Relaxed surfaces of CsSbS6 (Pmn21)

Miller indices refer to the conventional cell with roughly a = 7.7 Å, b = 8.3 Å, c = 7.5 Å. A slab's termination, or an adsorbate's site, needn't be the most stable one. Unless it was free, the lattice is the bulk crystal's, which may come from another functional.

A (112) slab (8 Cs, 48 S and 8 Sb atoms), relaxed in r2SCAN+rVV10 with the first 24 atoms held:
64
Lattice="11.3435 0 0 -1.1405 13.5717 0 0 0 29.6665" pbc="T T F"
S 8.254 12.148 12.678
S 4.271 4.982 13.144
S 4.863 13.311 13.402
S 8.853 9.055 13.524
S 9.624 10.959 13.684
Cs 0.221 6.297 13.808
S 5.641 3.597 13.857
S 5.766 9.86 14.206
S -0.06 0.87 14.458
Sb 7.326 5.3 14.649
Sb 6.568 12.227 14.555
S 1.35 2.295 14.939
S 7.443 8.954 15.024
S 9.031 3.82 15.208
Cs 2.33 11.068 15.153
S 3.027 1.193 15.463
S 3.152 7.456 15.812
S 10.513 0.289 16.278
S -0.239 8.618 16.536
S 3.751 4.363 16.658
S 4.522 6.267 16.818
Cs 6.463 1.604 16.942
S -0.601 12.476 16.991
S 0.664 5.167 17.34
S -0.744 8.848 7.266
S 0.51 10.47 7.394
S 1.938 9.925 8.796
S 9.361 8.925 8.907
Cs 1.953 6.342 9.446
S 3.315 2.965 9.482
S 3.139 13.436 9.542
S 4.985 1.789 9.761
S 10.449 8.144 10.48
Cs 5.153 10.662 10.93
Sb 0.614 10.15 10.952
S 1.377 0.239 11.114
S 0.346 3.838 11.28
S 5.046 5.552 11.311
S 2.134 13.037 11.317
S 6.491 6.961 11.723
Sb 2.23 2.557 11.766
Cs 8.616 2.19 12.131
S 2.208 8.909 12.127
S 8.141 5.851 12.298
S 5.053 9.787 17.646
Sb 1.452 7.52 17.694
Sb 2.271 0.579 17.826
S 2.34 4.249 18.147
S 6.394 11.287 18.098
Cs 8.487 6.516 18.238
S 2.792 12.59 18.228
S 8.042 10.227 18.768
S 9.307 2.975 19.052
S 6.055 4.064 19.302
S 4.339 9.188 19.483
S 8.828 13.46 19.814
S 10.753 1.797 19.942
Cs 0.131 10.589 19.903
S 5.664 7.78 20.204
S 6.824 0.668 20.485
Sb 7.508 3.091 20.815
Sb 7.375 9.457 21.083
S 9.287 8.157 21.174
S 7.375 13.364 21.277

A (112) slab (12 Cs, 72 S and 12 Sb atoms), relaxed in r2SCAN+rVV10 with the first 25 atoms held:
96
Lattice="11.3435 0 0 -1.1405 13.5717 0 0 0 35.9348" pbc="T T F"
S 3.027 1.193 15.463
S 3.152 7.456 15.812
S 10.513 0.289 16.278
S -0.239 8.618 16.536
S 3.751 4.363 16.658
S 4.522 6.267 16.818
Cs 6.463 1.604 16.942
S -0.601 12.476 16.991
S 0.664 5.167 17.34
S 5.042 9.75 17.592
Sb 1.467 7.535 17.689
Sb 2.225 0.608 17.783
S 6.451 11.174 18.073
S 2.342 4.261 18.158
Cs 8.572 6.376 18.287
S 2.789 12.699 18.342
S 8.129 10.072 18.597
S 9.394 2.763 18.946
S 4.271 9.168 19.413
S 6.003 3.926 19.67
S 8.853 13.242 19.792
S 10.764 1.574 19.952
S 5.641 7.783 20.125
Cs 0.221 10.483 20.076
S 6.906 0.475 20.475
S 0.54 8.574 6.727
S 2.02 9.95 7.089
S 10.289 9.111 7.912
S 2.848 9.348 8.892
S 3.323 2.589 9.497
Cs 1.893 5.949 9.496
S 5.152 1.689 9.817
S -0.684 8.336 9.796
S 3.578 13.248 9.908
S 5.47 5.399 10.492
Sb 1.046 10.044 10.572
S 7.02 6.708 10.86
S 0.336 3.382 11.372
Cs 5.371 10.205 11.432
S 0.761 13.511 11.662
S 2.747 12.975 11.791
Sb 2.4 2.439 11.881
S 8.311 5.639 12.068
S 2.079 8.71 12.186
S 4.387 5.315 12.254
Cs 8.419 1.965 12.364
S 8.489 11.852 12.662
S 9.417 8.753 12.933
S 10.165 10.676 12.984
S 5.323 3.905 13.44
Cs 0.284 6 13.928
S 5.478 12.746 14.148
Sb 7.036 5.603 14.284
S -0.076 0.902 14.468
S 6.529 9.173 14.521
S 8.482 8.513 14.766
Sb 7.334 11.565 14.946
S 1.356 2.308 14.959
Cs 2.236 11.042 15.124
S 8.559 4.136 15.25
S -0.07 5.145 20.7
Sb 7.701 2.846 20.839
Sb 7.344 9.453 20.943
S 1.358 6.556 21.171
S 7.439 13.14 21.289
S 9.07 7.979 21.369
Cs 3.4 1.728 21.457
S 3.007 5.457 21.764
S 2.976 11.773 22.24
S 10.46 4.624 22.519
S 3.687 8.668 22.819
S -0.281 12.871 22.827
S 4.463 10.568 23.032
S 0.469 3.246 23.257
Cs 6.491 5.751 23.313
S 0.561 9.338 23.589
S 6.08 0.49 23.91
Sb 2.222 4.883 24.114
Sb 1.285 11.691 24.089
S 2.312 8.502 24.336
S 7.383 2.016 24.384
S 3.846 3.274 24.504
Cs 8.321 10.866 24.506
S 9.055 0.995 25.054
S 9.155 7.332 25.333
S 5.927 8.323 25.535
S 4.198 13.463 25.737
S 9.901 4.264 26.065
Cs 1.158 1.321 26.15
S 10.66 6.186 26.164
S 5.545 12.097 26.496
S 6.756 4.962 26.834
Sb 7.368 7.418 27.103
Sb 8.385 0.22 27.365
S 9.148 12.479 27.454
S 8.501 4.151 27.579

A (010) slab (4 Cs, 24 S and 4 Sb atoms), relaxed in r2SCAN+rVV10:
32
Lattice="7.5378 0 0 0 7.6071 0 0 0 34.9081" pbc="T T F"
S 1.989 2.158 8.773
S 1.989 5.449 8.773
S 0.761 3.804 8.861
S 2.743 1.961 10.691
S 2.743 5.646 10.691
Sb 4.442 3.804 10.777
S 0.246 0 12.908
Cs 0.619 3.804 13
S 4.528 3.804 13.108
Cs 4.248 0 13.461
Sb 0.58 0 15.198
S 6.516 1.862 15.81
S 6.516 5.745 15.81
S 1.804 3.804 16.581
S 2.971 2.17 17.05
S 2.971 5.437 17.05
S 6.74 1.633 17.858
S 6.74 5.974 17.858
S 5.572 0 18.327
S 2.747 1.941 19.098
S 2.747 5.666 19.098
Sb 4.348 3.804 19.711
Cs 0.479 3.804 21.447
S 0.759 0 21.8
Cs 4.388 0 21.908
S 4.015 3.804 22
Sb 0.673 0 24.131
S 6.512 1.843 24.217
S 6.512 5.765 24.217
S 4.529 0 26.047
S 5.758 1.645 26.136
S 5.758 5.962 26.136

A (010) slab (6 Cs, 36 S and 6 Sb atoms), relaxed in r2SCAN+rVV10:
48
Lattice="7.5378 0 0 0 7.6071 0 0 0 43.3227" pbc="T T F"
S 1.961 2.159 8.742
S 1.961 5.448 8.742
S 0.731 3.804 8.833
S 2.712 1.958 10.662
S 2.712 5.649 10.662
Sb 4.408 3.804 10.752
S 0.234 0 12.904
Cs 0.588 3.804 12.97
S 4.495 3.804 13.083
Cs 4.23 0 13.441
Sb 0.546 0 15.199
S 6.481 1.867 15.796
S 6.481 5.74 15.796
S 1.756 3.804 16.567
S 2.929 2.172 17.027
S 2.929 5.435 17.027
S 6.663 1.628 17.847
S 6.663 5.979 17.847
S 5.477 0 18.284
S 2.716 1.953 19.078
S 2.716 5.654 19.078
Sb 4.324 3.804 19.683
S 0.188 0 21.342
Cs 0.406 3.804 21.379
Cs 4.175 0 21.944
S 3.957 3.804 21.98
Sb 0.555 0 23.64
S 6.485 1.85 24.245
S 6.485 5.757 24.245
S 1.708 3.804 25.039
S 2.894 2.176 25.475
S 2.894 5.431 25.475
S 6.698 1.632 26.295
S 6.698 5.975 26.295
S 5.525 0 26.755
S 2.712 1.936 27.527
S 2.712 5.671 27.527
Sb 4.314 3.804 28.124
Cs 0.461 3.804 29.882
S 0.727 0 30.24
Cs 4.357 0 30.352
S 4.002 3.804 30.419
Sb 0.64 0 32.57
S 6.481 1.846 32.661
S 6.481 5.762 32.661
S 4.5 0 34.49
S 5.73 1.644 34.581
S 5.73 5.963 34.581

A (211) slab (8 Cs, 48 S and 8 Sb atoms), relaxed in r2SCAN+rVV10 with the first 23 atoms held:
64
Lattice="11.2971 0 0 1.2382 13.5631 0 0 0 30.4069" pbc="T T F"
S 5.949 0.277 13.169
S 10.349 3.262 13.227
Cs 0.797 7.202 13.266
S 7.21 5.433 14.031
Sb 7.423 1.767 14.178
S 11.464 1.853 14.237
Sb 8.23 8.689 14.273
S 2.181 11.904 14.488
S 8.858 6.33 14.916
S 10.181 9.738 14.984
S 3.828 13.059 14.993
Cs 3.755 3.073 15.063
S 2.655 10.021 15.175
S 8.937 0.066 15.266
S 3.907 6.795 15.344
S 10.349 1.438 15.919
S 0.92 4.926 16.318
S 5.32 7.91 16.376
Cs 7.064 11.85 16.415
S 2.181 10.081 17.18
Sb 2.393 6.416 17.327
S 6.435 6.502 17.386
Sb 3.201 13.337 17.422
S 1.514 2.612 7.154
S 1.788 0.695 7.84
S 2.562 3.816 8.479
S 4.086 10.953 8.927
S 5.882 11.945 9.135
S 0.512 0.525 9.454
Cs 3.942 7.409 9.795
S 7.054 10.724 10.325
Cs 4.988 1.966 10.381
Sb 1.102 3.783 10.57
S 1.4 9.679 10.817
S 1.512 1.349 11.064
S 7.359 7.186 11.226
Sb 3.056 11.25 11.261
S 2.893 4.618 11.813
S 8.969 8.328 11.835
S 7.685 5.307 12.019
S 8.955 2.13 12.171
S 6.284 10.958 12.229
Cs 10.281 11.921 12.182
S 4.671 9.672 12.386
S 7.181 2.963 17.708
S 3.898 0.931 17.931
S 3.819 10.969 18.076
S 8.782 4.19 18.191
Cs 10.066 7.805 18.241
S 7.779 1.108 18.409
S 3.908 4.719 18.393
S 10.127 11.468 18.655
S 7.215 9.595 19.025
S 5.338 6.067 19.063
Cs 0.819 2.856 19.358
S 11.649 12.374 19.732
S 7.486 1.207 20.443
Sb 8.404 10.976 20.461
Sb 8.531 4.533 20.703
S 1.271 10.816 20.718
S 10.625 5.487 20.832
S 9.149 2.128 21.244
S 9.813 9.188 21.543
S 11.325 10.38 22.293

A (211) slab (12 Cs, 72 S and 12 Sb atoms), relaxed in r2SCAN+rVV10 with the first 23 atoms held:
96
Lattice="11.2971 0 0 1.2382 13.5631 0 0 0 36.7048" pbc="T T F"
S 0.92 4.926 16.318
S 5.32 7.91 16.376
Cs 7.064 11.85 16.415
S 2.181 10.081 17.18
Sb 2.393 6.416 17.327
S 6.435 6.502 17.386
Sb 3.201 13.337 17.422
S 7.21 2.99 17.637
S 3.913 0.823 18.133
S 8.858 4.144 18.142
S 3.828 10.978 18.065
Cs 10.022 7.722 18.212
S 7.684 1.106 18.324
S 3.907 4.714 18.415
S 10.175 11.443 18.493
S 5.32 6.086 19.068
S 7.187 9.574 19.467
S 11.587 12.558 19.525
Cs 0.797 2.935 19.564
S 7.21 1.166 20.329
S 1.405 11.15 20.535
Sb 8.661 11.064 20.476
Sb 8.23 4.422 20.571
S 3.497 3.637 6.928
S 3.644 1.617 7.271
S 1.876 1.076 8.169
S 3.85 4.473 8.79
S 5.697 11.989 8.996
S 3.998 10.829 9.141
Sb 1.736 4.006 10.13
S 2.061 1.501 10.186
S 7.101 11.046 10.176
S 7.97 7.263 10.361
Cs 4.354 7.54 10.747
Cs 5.518 1.994 10.801
S 8.107 5.317 11.039
Sb 3.099 11.506 11.427
S 1.618 9.717 11.464
S 9.12 8.387 11.657
S 9.131 2.103 12.148
S 2.932 4.561 12.052
S 6.586 11.592 12.11
S 10.87 3.171 12.493
S 5.013 10.387 12.69
Cs 10.307 11.942 12.735
S 6.938 5.269 12.754
Cs 11.834 6.971 13.534
S 0.736 1.855 13.602
Sb 7.7 8.401 13.79
S 6.366 0.827 13.951
S 8.141 5.956 14.286
Sb 8.069 2.335 14.496
S 2.253 11.901 14.465
S 9.418 9.357 15.026
S 3.913 13.009 14.984
S 2.608 9.979 15.172
Cs 3.887 3.085 15.281
S 3.955 6.789 15.277
S 9.611 0.654 15.524
S 11.221 1.962 15.488
S 1.987 7.37 20.655
S 10.191 5.517 21.124
S 8.87 2.05 21.19
S 3.532 8.614 21.26
S 2.567 5.516 21.374
S 10.171 9.359 21.541
Cs 4.988 12.355 21.453
S 3.847 2.489 21.848
S 11.575 10.732 22.204
S 0.956 0.746 22.524
S 5.403 3.528 22.751
Cs 7.014 7.723 22.751
S 2.09 5.6 23.376
S 6.482 2.025 23.676
Sb 2.975 8.744 23.732
Sb 2.401 2.02 23.848
S 8.461 12.116 24.094
S 4.842 10.062 24.151
S 3.754 6.416 24.296
Cs 10.033 3.49 24.414
S 10.082 13.36 24.446
S 3.947 0.23 24.748
S 9.101 10.283 24.81
S 10.201 7.083 25.026
S 7.14 5.336 25.188
S 5.4 1.579 25.364
Cs 2.062 11.995 25.474
S 11.736 7.701 26.274
Sb 8.352 6.601 26.71
S 10.845 1.159 26.949
S 8.894 10.43 26.856
Sb 8.731 0.238 26.954
S 1.169 5.952 27.082
S 10.573 11.397 27.557
S 9.515 4.616 27.721
S 11.166 5.49 28.602

A (120) slab (6 Cs, 36 S and 6 Sb atoms), relaxed in r2SCAN+rVV10 with the first 26 atoms held:
48
Lattice="7.5378 0 0 0 17.3862 0 0 0 31.573" pbc="T T F"
Cs 0.33 16.786 12.765
Sb 0.476 12.357 12.914
S 3.888 16.486 13.307
S 2.816 9.574 13.445
S 2.64 5.534 13.558
S 6.409 13.692 14.333
S 6.585 9.652 14.446
S 0.119 2.74 14.585
Sb 4.245 6.87 14.977
Cs 4.098 2.44 15.127
S 2.64 8.781 15.354
S 5.395 10.866 15.609
S 2.816 13.386 15.553
S 6.585 12.497 16.02
S 1.626 15.017 15.964
S 6.409 17.102 16.219
Cs 0.33 6.057 16.446
Sb 0.476 1.627 16.596
S 3.888 5.757 16.988
S 2.816 16.231 17.127
S 2.64 12.191 17.24
S 6.409 2.963 18.015
S 6.585 16.309 18.128
S 0.119 9.397 18.266
Sb 4.245 13.526 18.659
Cs 4.098 9.097 18.808
S 2.542 0.194 8.254
S 1.338 1.747 8.832
S 2.525 3.001 9.942
S 2.599 16.3 9.892
S 0.115 13.608 11
Sb 4.236 0.215 11.286
Cs 4.102 13.242 11.605
S 2.643 2.078 11.794
S 2.809 6.701 11.851
S 1.664 8.361 12.241
S 6.42 10.426 12.53
S 2.651 15.457 19.043
S 5.433 0.136 19.332
S 6.578 1.796 19.723
S 6.412 6.419 19.779
Cs 0.333 12.641 19.968
Sb 0.467 8.282 20.287
S 3.884 12.275 20.573
S 6.294 5.495 21.631
S 6.368 9.583 21.681
S 5.106 6.75 22.741
S 6.311 8.303 23.319

A (110) slab (4 Cs, 24 S and 4 Sb atoms), relaxed in r2SCAN+rVV10 with the first 12 atoms held:
32
Lattice="7.5378 0 0 0 11.3435 0 0 0 27.8184" pbc="T T F"
S 2.64 10.804 12.149
Cs 0.33 7.873 12.299
S 3.888 7.414 12.714
S 6.409 4.437 12.778
S 5.395 1.35 13.068
S 2.816 3.752 13.833
S 6.585 2.76 13.985
S 1.626 5.161 14.75
S 2.64 2.074 15.04
S 0.119 10.441 15.104
Cs 4.098 9.982 15.52
S 6.409 7.051 15.669
S 2.683 9.913 8.155
S 1.556 0.013 9.083
S 2.561 8.27 9.416
S 7.452 5.549 9.592
S 6.314 2.001 9.972
Cs 4.007 4.892 10.11
S 2.76 0.791 10.558
Sb 0.387 3.711 10.912
Sb 4.207 9.096 11.137
S 6.548 0.641 11.517
S 2.779 5.87 16.301
Sb 0.439 8.76 16.681
Sb 4.156 2.801 16.906
S 6.529 5.721 17.26
Cs 0.239 1.62 17.708
S 2.545 4.511 17.846
S 3.683 0.963 18.227
S 6.33 9.585 18.402
S 5.324 6.499 18.735
S 6.452 7.942 19.664

A (011) slab (6 Cs, 36 S and 6 Sb atoms), relaxed in r2SCAN+rVV10 with the first 19 atoms held:
48
Lattice="7.6071 0 0 0 11.2971 0 0 0 33.0234" pbc="T T F"
S 3.804 3.913 13.463
Cs 0 3.755 13.604
S 3.804 7.684 13.804
S 2.178 7.21 14.978
S 5.429 7.21 14.978
S 0 0.92 15.841
Cs 3.804 0.797 16.014
S 1.949 8.858 16.218
S 5.659 8.858 16.218
S 1.855 3.907 16.843
S 5.752 3.907 16.843
Sb 0 2.393 17.641
S 0 6.435 17.745
Sb 3.804 8.23 17.81
S 1.626 5.32 18.345
S 5.981 5.32 18.345
S 3.804 10.181 19.078
Cs 0 10.022 19.219
S 3.804 2.655 19.419
S 3.804 1.582 8.075
S 2.161 1.12 9.215
S 5.446 1.12 9.215
Cs 3.804 5.897 10.443
S 1.945 2.732 10.514
S 5.662 2.732 10.514
S 0 5.863 10.646
S 1.87 9.042 11.267
S 5.737 9.042 11.267
S 0 0.29 12.11
Sb 3.804 2.034 12.065
Sb 0 7.593 12.171
S 1.632 10.483 12.728
S 5.975 10.483 12.728
S 2.19 2.192 20.613
S 5.417 2.192 20.613
Cs 3.804 7.081 21.388
S 0 7.207 21.662
S 1.968 3.87 21.81
S 5.639 3.87 21.81
S 1.842 10.176 22.577
S 5.765 10.176 22.577
S 0 1.462 23.365
Sb 0 8.713 23.426
Sb 3.804 3.373 23.478
S 1.645 0.378 23.986
S 5.962 0.378 23.986
Cs 0 4.992 24.5
S 3.804 5.458 24.52

A (123) slab (12 Cs, 72 S and 12 Sb atoms), relaxed in r2SCAN+rVV10 with the first 47 atoms held:
96
Lattice="13.6195 0 0 -3.299 17.0703 0 0 0 31.278" pbc="T T F"
S 0.187 6.975 12.394
S 4.95 15.116 12.711
S 3.123 11.605 13.093
S 9.232 3.439 13.179
S 10.292 6.522 13.297
S 11.065 2.557 13.506
Cs -1.835 9.962 13.618
Sb -1.035 5.605 13.823
Cs 6.256 1.062 13.911
Sb 5.618 5.45 13.948
S 1.885 10.149 13.898
S 1.307 14.152 13.98
S 0.872 1.903 14.416
S 9.249 5.104 14.393
S 8.116 9.575 14.36
S 9.558 12.934 14.469
S 4 4.005 14.787
S -0.187 13.055 14.91
S 2.174 0.494 15.168
S 4.983 9.398 15.254
S 6.043 12.481 15.372
S 6.816 8.516 15.582
Cs 7.535 15.921 15.693
Sb 8.335 11.564 15.898
Cs 2.007 7.021 15.987
Sb 1.369 11.409 16.023
S -2.364 16.108 15.973
S 0.358 3.041 16.055
S 3.867 15.534 16.436
S 8.608 1.822 16.545
S 10.243 7.862 16.491
S 5 11.063 16.469
S -0.249 9.963 16.862
S 12.482 1.944 16.985
S 11.544 6.453 17.244
S 0.734 15.357 17.329
S 5.093 1.37 17.448
S 2.567 14.475 17.657
Cs 6.585 4.809 17.768
Sb 7.385 0.453 17.974
S 10.306 4.996 18.049
Sb 0.419 0.298 18.099
S 9.728 8.999 18.131
Cs -2.242 12.98 18.062
S 2.917 4.422 18.511
S 0.751 17.021 18.544
S 5.994 13.821 18.567
S 9.362 0.718 7.736
S 7.407 16.303 8.186
S 9.359 2.013 9.33
S 6.393 15.075 9.519
Cs 2.742 15.523 9.849
S 6.079 6.994 10.201
S -0.679 14.519 10.184
S 9.793 13.754 10.411
S 8.099 1.147 10.729
S -1.941 12.984 10.734
S 7.32 5.52 10.912
S 3.734 0.614 11.421
S 10.333 16.885 11.402
Sb 6.469 16.506 11.598
Cs 2.348 3.963 11.654
S 6.047 4.158 11.824
S 5.585 8.154 11.827
Cs 6.837 12.125 12.011
S 9.499 15.089 11.971
Sb -1.009 16.039 12.213
S 12.351 3.612 12.28
S 1.81 12.998 12.348
S 4.079 7.114 12.806
S 4.439 7.714 18.679
S 9.032 15.971 18.834
S 8.251 7.875 19.043
S 7.393 12.492 19.294
S -0.221 4.297 19.415
S 0.963 7.343 19.595
S 1.596 3.366 19.704
Cs 2.502 10.845 19.736
Cs 10.443 1.883 19.895
Sb 3.207 6.352 20.096
Sb 9.753 6.191 20.212
S 5.473 14.921 20.233
S 6.212 11.096 20.262
S 0.256 13.604 20.374
S -0.184 5.97 20.628
S -1.114 10.453 20.679
S 8.074 4.727 20.887
S 3.963 13.884 21.183
S 9.366 10.226 21.48
S 10.425 13.354 21.605
S 11.193 9.311 21.791
Cs 6.36 7.983 21.977
Sb -0.842 12.524 22.094
Sb 5.501 12.248 22.395
S 9.388 11.919 22.662
S 4.059 10.489 22.827

A (123) slab (18 Cs, 108 S and 18 Sb atoms), relaxed in r2SCAN+rVV10 with the first 50 atoms held:
144
Lattice="13.6195 0 0 -3.299 17.0703 0 0 0 37.5041" pbc="T T F"
S 6.816 8.516 15.582
Cs 7.535 15.921 15.693
Sb 8.335 11.564 15.898
Cs 2.007 7.021 15.987
Sb 1.369 11.409 16.023
S -2.364 16.108 15.973
S 0.358 3.041 16.055
S 3.867 15.534 16.436
S 8.608 1.822 16.545
S 10.243 7.862 16.491
S 5 11.063 16.469
S -0.249 9.963 16.862
S 12.482 1.944 16.985
S 11.544 6.453 17.244
S 0.734 15.357 17.329
S 5.093 1.37 17.448
S 2.567 14.475 17.657
Cs 6.585 4.809 17.768
Sb 7.385 0.453 17.974
S 10.306 4.996 18.049
Sb 0.419 0.298 18.099
S 9.728 8.999 18.131
Cs -2.242 12.98 18.062
S 2.917 4.422 18.511
S 0.751 17.021 18.544
S 4.359 7.781 18.62
S 5.994 13.821 18.567
S 9.122 15.922 18.937
S 8.233 7.902 19.061
S 7.295 12.411 19.319
S -0.216 4.246 19.405
S 0.845 7.329 19.523
S 1.617 3.363 19.732
Cs 2.336 10.768 19.844
Sb 3.137 6.412 20.049
Cs 10.428 1.869 20.137
S 6.057 10.955 20.124
Sb 9.79 6.257 20.174
S 5.479 14.958 20.206
S 5.044 2.71 20.642
S -0.199 5.91 20.619
S -1.332 10.381 20.586
S 0.11 13.74 20.695
S 8.172 4.811 21.013
S 3.984 13.861 21.136
S 6.345 1.3 21.394
S 9.155 10.204 21.48
S 10.215 13.287 21.598
S 10.988 9.322 21.808
Cs -1.912 16.727 21.919
S 5.225 16.756 7.06
S 6.672 15.389 7.569
S 8.968 1.412 8.084
S 6.099 14.72 9.446
S 5.038 6.481 9.456
S 8.178 1.198 9.985
S 6.568 5.235 10.023
Cs 2.679 15.585 9.972
S -0.689 14.466 10.248
S 9.761 13.766 10.421
S 4.941 7.991 10.849
S -1.996 12.978 10.819
Sb 6.672 16.723 10.945
S 3.629 0.656 11.504
S 5.768 4.079 11.548
S -3.248 16.858 11.481
Cs 2.183 4.059 11.855
S 9.412 15.102 11.967
Cs 6.747 12.34 12.06
S 1.889 12.653 12.137
S 12.058 3.381 12.253
Sb -0.998 15.985 12.28
S 3.908 7.207 12.465
S 5.361 15.784 12.645
S 8.86 2.991 12.761
S 3.115 11.187 12.905
S 10.688 2.073 13.08
S -0.178 6.591 13.273
Sb 5.821 5.795 13.403
S 9.703 6.076 13.467
Cs -1.813 9.81 13.653
S 1.518 13.92 13.724
Cs 6.071 1.095 14.011
S 1.824 9.982 13.975
S 8.729 4.427 14.247
Sb 11.937 5.063 14.164
S 0.88 1.898 14.43
S 8.099 9.588 14.351
S 9.571 12.862 14.441
S -0.081 13.064 14.727
S 4.475 4.517 14.821
S 2.186 0.496 15.194
S 4.991 9.404 15.247
S 6.03 12.519 15.422
Sb -1.109 12.373 22.132
S 1.821 16.927 22.237
S 4.57 3.874 22.275
Cs 6.2 7.819 22.309
Sb 5.515 12.196 22.256
S 0.909 8.672 22.72
S 9.174 11.872 22.695
S 8.095 16.527 22.812
S 12.753 2.687 22.901
S 3.898 10.713 23.011
S 3.101 2.776 23.232
S 2.203 7.268 23.49
S 4.937 16.17 23.452
S 9.131 2.25 23.65
Cs 10.83 5.743 23.849
S 6.771 15.306 23.836
Sb 11.404 1.437 24.338
S 0.944 5.844 24.315
Sb 4.598 1.081 24.396
S 0.417 9.828 24.351
Cs 1.907 13.767 24.356
S 8.171 0.731 24.7
S 10.241 14.747 24.811
S 7.252 5.358 24.931
S 8.628 8.621 24.992
S -0.449 16.781 25.065
S -1.112 8.755 25.244
S -1.957 13.447 25.542
S 4.082 5.081 25.65
S 5.114 8.193 25.885
S 5.915 4.192 25.991
Cs 6.798 11.801 25.959
Cs 1.008 2.718 26.112
Sb 0.332 7.047 26.454
Sb 7.392 7.322 26.47
S 10.506 12.025 26.504
S 9.718 15.869 26.46
S 4.466 14.536 26.572
S 4.033 6.739 26.882
S 3.202 11.393 26.907
S 12.239 5.585 27.037
S 8.237 14.815 27.438
S 0.073 11.065 27.691
S 1.038 14.221 27.885
S 1.919 10.176 27.975
Cs 10.622 8.903 28.189
Sb 3.425 13.46 28.331
Sb 9.792 13.18 28.633
S 0.064 12.725 28.918
S 8.339 11.43 29.068

A (131) slab (10 Cs, 60 S and 10 Sb atoms), relaxed in r2SCAN+rVV10 with the first 48 atoms held:
80
Lattice="10.7091 0 0 5.2074 18.1336 0 0 0 33.3347" pbc="T T F"
Sb 10.374 4.523 12.799
S 10.528 17.071 13.13
S 6.863 6.811 13.159
S 2.112 4.652 13.403
S 4.87 7.275 13.402
S 5.173 17.37 13.7
S 12.772 10.912 13.816
S 10.225 7.664 14.144
Sb 10.325 11.335 14.266
S 7.18 5.248 14.464
Cs 13.081 14.578 14.463
S 4.881 2.222 14.676
S 12.218 7.6 14.664
Cs 7.726 14.855 14.99
S 4.831 8.483 15.088
S 1.825 5.637 15.206
Sb 10.276 17.913 15.284
S 1.558 2.068 15.644
S 5.222 12.328 15.615
S 10.274 2.533 15.887
S 12.723 18.043 15.888
S 10.577 12.627 16.184
S 7.467 6.169 16.3
S 4.919 2.921 16.629
Sb 5.02 6.592 16.751
S 1.874 0.505 16.948
Cs 7.775 9.835 16.948
S 6.912 2.857 17.149
S 4.782 15.613 17.161
Cs 13.13 10.112 17.475
S 10.235 3.74 17.573
S 7.229 0.894 17.691
Sb 4.97 13.17 17.769
S 10.626 7.585 18.099
S 12.169 15.459 18.128
S 7.418 13.3 18.373
S 10.176 15.923 18.371
S 5.271 7.884 18.669
S 2.161 1.427 18.785
S 4.821 16.312 19.114
Sb 10.423 1.849 19.235
Cs 2.47 5.092 19.432
S 12.485 13.896 19.433
S 10.186 10.87 19.646
S 6.814 16.247 19.633
Cs 7.824 5.369 19.96
S 10.137 17.13 20.058
S 7.131 14.285 20.175
S 6.977 16.229 8.286
S 4.97 16.616 8.409
S 7.347 14.716 9.621
S 15.465 17.858 10.066
S 12.299 11.73 10.699
S 10.537 3.336 10.836
S 10.317 12.221 10.874
S 7.368 15.663 11.467
Sb 4.921 16.043 11.791
S 12.59 10.102 11.915
Cs 2.4 1.197 11.957
S 10.177 6.996 12.187
Cs 7.997 1.444 12.61
S 10.18 13.274 12.659
Sb 10.306 8.433 20.239
S 12.743 8.441 20.795
S 5.052 3.036 21.083
S 10.679 3.098 21.186
S 12.797 14.825 21.267
Cs 7.699 0.574 21.6
S 10.402 11.565 21.596
Sb 10.372 15.36 21.864
S 12.403 11.424 22.04
S 5.08 6.42 22.13
Cs 2.663 0.716 22.246
S 12.72 9.467 22.594
Sb 5.114 4.136 23.146
S 7.608 3.989 23.33
S 10.666 16.975 23.496
S 5.749 7.57 23.72
S 7.771 7.222 23.799
S 7.993 5.429 24.773
